Relaxed point defects in Mg3HgTe4 (P-43m)

Each is one defect in a periodic cell, named by the atoms that it adds and removes. Nearby atoms may have rearranged, and its site needn't be the most stable one. Unless it was free, the lattice is the bulk crystal's, which may come from another functional.

One Te vacancy (Hg8Mg24Te31), relaxed in r2SCANh:
63
Lattice="12.9605 0 0 0 12.9605 0 0 0 12.9605" pbc="T T T"
Mg 9.813 9.813 0.051
Hg 0.945 0.945 0.945
Te 11.462 11.462 1.549
Te 8.143 1.637 1.637
Te 4.787 4.787 1.6
Te 11.292 4.831 1.564
Te 1.637 8.143 1.637
Te 8.129 8.129 1.601
Te 4.831 11.292 1.564
Mg 6.451 3.197 3.197
Mg 3.197 6.451 3.197
Mg 9.687 6.453 3.211
Mg 6.453 9.687 3.211
Mg 12.851 9.744 3.164
Mg 9.744 12.851 3.164
Mg 12.754 3.316 3.316
Mg 3.316 12.754 3.316
Te 4.787 1.6 4.787
Te 11.292 1.564 4.831
Te 1.6 4.787 4.787
Te 8.079 4.806 4.806
Te 4.806 8.079 4.806
Te 11.293 8.092 4.809
Te 1.564 11.292 4.831
Te 8.092 11.293 4.809
Mg 3.197 3.197 6.451
Mg 9.687 3.211 6.453
Hg 6.47 6.47 6.47
Hg 12.924 6.492 6.492
Mg 3.211 9.687 6.453
Mg 9.709 9.709 6.46
Hg 6.492 12.924 6.492
Hg 12.952 12.952 6.572
Te 1.637 1.637 8.143
Te 8.129 1.601 8.129
Te 4.806 4.806 8.079
Te 11.293 4.809 8.092
Te 1.601 8.129 8.129
Te 8.106 8.106 8.106
Te 4.809 11.293 8.092
Te 11.296 11.296 8.138
Mg 6.453 3.211 9.687
Mg 12.851 3.164 9.744
Mg 3.211 6.453 9.687
Mg 9.709 6.46 9.709
Mg 6.46 9.709 9.709
Mg 3.164 12.851 9.744
Mg 9.813 0.051 9.813
Mg 0.051 9.813 9.813
Te 4.831 1.564 11.292
Te 1.564 4.831 11.292
Te 8.092 4.809 11.293
Te 4.809 8.092 11.293
Te 11.296 8.138 11.296
Te 8.138 11.296 11.296
Te 11.462 1.549 11.462
Te 1.549 11.462 11.462
Mg 3.316 3.316 12.754
Mg 9.744 3.164 12.851
Hg 6.492 6.492 12.924
Mg 3.164 9.744 12.851
Hg 12.952 6.572 12.952
Hg 6.572 12.952 12.952
